Relaxed crystal structures

SrErAgSi3 (Fmmm), relaxed in r2SCAN:
{"group": "Fmmm", "cell": {"a": 8.294, "b": 8.471, "c": 14.549}, "sites": [["Sr", "8f", 0.25, 0.25, 0.25], ["Er", "8h", 0, 0.2395, 0], ["Ag", "8i", 0, 0, 0.3352], ["Si", "8i", 0, 0, 0.1578], ["Si", "16n", 0.2473, 0, 0.0788]]}

Na2SrSi4 (I-42m), relaxed in r2SCAN:
{"group": "I-42m", "cell": {"a": 6.726, "c": 7.921}, "sites": [["Sr", "2a", 0, 0, 0], ["Na", "4d", 0, 0.5, 0.25], ["Si", "8i", 0.1273, 0.1273, 0.397]]}

K2SrSi4 (Ima2), relaxed in r2SCAN:
{"group": "Ima2", "cell": {"a": 9.683, "b": 18.995, "c": 8.859}, "sites": [["K", "4a", 0, 0, 0], ["K", "4b", 0.25, 0.1173, 0.1497], ["K", "8c", 0.0508, 0.2321, 0.473], ["Sr", "4a", 0, 0, 0.4954], ["Sr", "4b", 0.25, 0.6721, 0.2952], ["Si", "4b", 0.25, 0.0168, 0.7431], ["Si", "4b", 0.25, 0.1003, 0.5406], ["Si", "4b", 0.25, 0.553, 0.7502], ["Si", "4b", 0.25, 0.6502, 0.919], ["Si", "8c", 0.1255, 0.6576, 0.6831], ["Si", "8c", 0.1241, 0.1254, 0.7653]]}

K2SrSi4 (P213), relaxed in r2SCAN:
{"group": "P2_13", "cell": {"a": 9.408}, "sites": [["Sr", "4a", 0.28, 0.28, 0.28], ["K", "4a", 0.5444, 0.5444, 0.5444], ["K", "4a", 0.764, 0.764, 0.764], ["Si", "4a", 0.0758, 0.0758, 0.0758], ["Si", "12b", -0.0015, 0.8361, 0.0282]]}

CsKSrSi4 (P213), relaxed in r2SCAN:
{"group": "P2_13", "cell": {"a": 9.576}, "sites": [["Sr", "4a", 0.2829, 0.2829, 0.2829], ["Cs", "4a", 0.5535, 0.5535, 0.5535], ["K", "4a", 0.7729, 0.7729, 0.7729], ["Si", "4a", 0.079, 0.079, 0.079], ["Si", "12b", 0.0085, 0.8436, 0.0309]]}

CsNaSrSi4 (P213), relaxed in r2SCAN:
{"group": "P2_13", "cell": {"a": 9.394}, "sites": [["Sr", "4a", 0.2839, 0.2839, 0.2839], ["Cs", "4a", 0.5552, 0.5552, 0.5552], ["Na", "4a", 0.7873, 0.7873, 0.7873], ["Si", "4a", 0.0841, 0.0841, 0.0841], ["Si", "12b", 0.0206, 0.8447, 0.033]]}

CsRbSrSi4 (P213), relaxed in r2SCAN:
{"group": "P2_13", "cell": {"a": 9.685}, "sites": [["Sr", "4a", 0.2829, 0.2829, 0.2829], ["Cs", "4a", 0.551, 0.551, 0.551], ["Rb", "4a", 0.7681, 0.7681, 0.7681], ["Si", "4a", 0.0766, 0.0766, 0.0766], ["Si", "12b", 0.0018, 0.8441, 0.0319]]}

Cs2SrSi4 (P213), relaxed in r2SCAN:
{"group": "P2_13", "cell": {"a": 9.836}, "sites": [["Sr", "4a", 0.2815, 0.2815, 0.2815], ["Cs", "4a", 0.5466, 0.5466, 0.5466], ["Cs", "4a", 0.7646, 0.7646, 0.7646], ["Si", "4a", 0.0751, 0.0751, 0.0751], ["Si", "12b", -0.0093, 0.848, 0.0387]]}

Cs2BaSi4 (P213), no spin, relaxed in r2SCAN:
{"group": "P2_13", "cell": {"a": 10.004}, "sites": [["Ba", "4a", 0.2794, 0.2794, 0.2794], ["Cs", "4a", 0.5451, 0.5451, 0.5451], ["Cs", "4a", 0.7635, 0.7635, 0.7635], ["Si", "4a", 0.0717, 0.0717, 0.0717], ["Si", "12b", -0.0043, 0.8464, 0.029]]}

Cs2SrSi4 (R3), relaxed in r2SCAN:
{"group": "R3", "cell": {"a": 13.994, "c": 16.859}, "sites": [["Cs", "3a", 0, 0, 0], ["Cs", "3a", 0, 0, 0.2315], ["Cs", "9b", 0.0074, 0.554, 0.2835], ["Cs", "9b", 0.1624, 0.353, 0.3765], ["Sr", "3a", 0, 0, 0.4921], ["Sr", "9b", 0.1389, 0.3489, 0.8711], ["Si", "3a", 0, 0, 0.6851], ["Si", "9b", 0.0509, 0.9377, 0.8012], ["Si", "9b", 0.0544, 0.598, 0.8038], ["Si", "9b", 0.0583, 0.2672, 0.0625], ["Si", "9b", 0.1331, 0.3937, 0.1717], ["Si", "9b", 0.1927, 0.7642, 0.0519]]}

CsRbSrSi4 (R3), relaxed in r2SCAN:
{"group": "R3", "cell": {"a": 13.805, "c": 16.703}, "sites": [["Rb", "3a", 0, 0, 0], ["Cs", "3a", 0, 0, 0.2346], ["Cs", "9b", 0.0088, 0.5585, 0.2861], ["Rb", "9b", 0.1589, 0.356, 0.3786], ["Sr", "3a", 0, 0, 0.4946], ["Sr", "9b", 0.1389, 0.3505, 0.8741], ["Si", "3a", 0, 0, 0.6872], ["Si", "9b", 0.0483, 0.9335, 0.8042], ["Si", "9b", 0.0587, 0.5996, 0.8079], ["Si", "9b", 0.06, 0.2677, 0.0614], ["Si", "9b", 0.1309, 0.3925, 0.1745], ["Si", "9b", 0.1872, 0.7571, 0.0573]]}

CsRbSrSi4 (P21), relaxed in r2SCAN:
{"group": "P2_1", "cell": {"a": 9.652, "b": 10.086, "c": 9.67, "beta": 90.35}, "sites": [["Sr", "2a", 0.3108, 0.263, -0.02], ["Sr", "2a", 0.2847, 0.7212, 0.5214], ["Cs", "2a", 0.5, 0.4867, 0.3043], ["Cs", "2a", 0.932, 0.4955, 0.7617], ["Rb", "2a", 0.8133, 0.758, 0.4806], ["Rb", "2a", 0.7851, 0.226, 0.0038], ["Si", "2a", 0.0885, 0.0748, 0.8447], ["Si", "2a", 0.0921, 0.9173, 0.6619], ["Si", "2a", 0.9088, 0.0743, 0.6742], ["Si", "2a", 0.921, 0.8995, 0.8392], ["Si", "2a", 0.4641, 0.8636, 0.2839], ["Si", "2a", 0.4491, 0.1017, 0.3018], ["Si", "2a", 0.4806, 1.0012, 0.0816], ["Si", "2a", 0.6663, 0.9968, 0.2492]]}
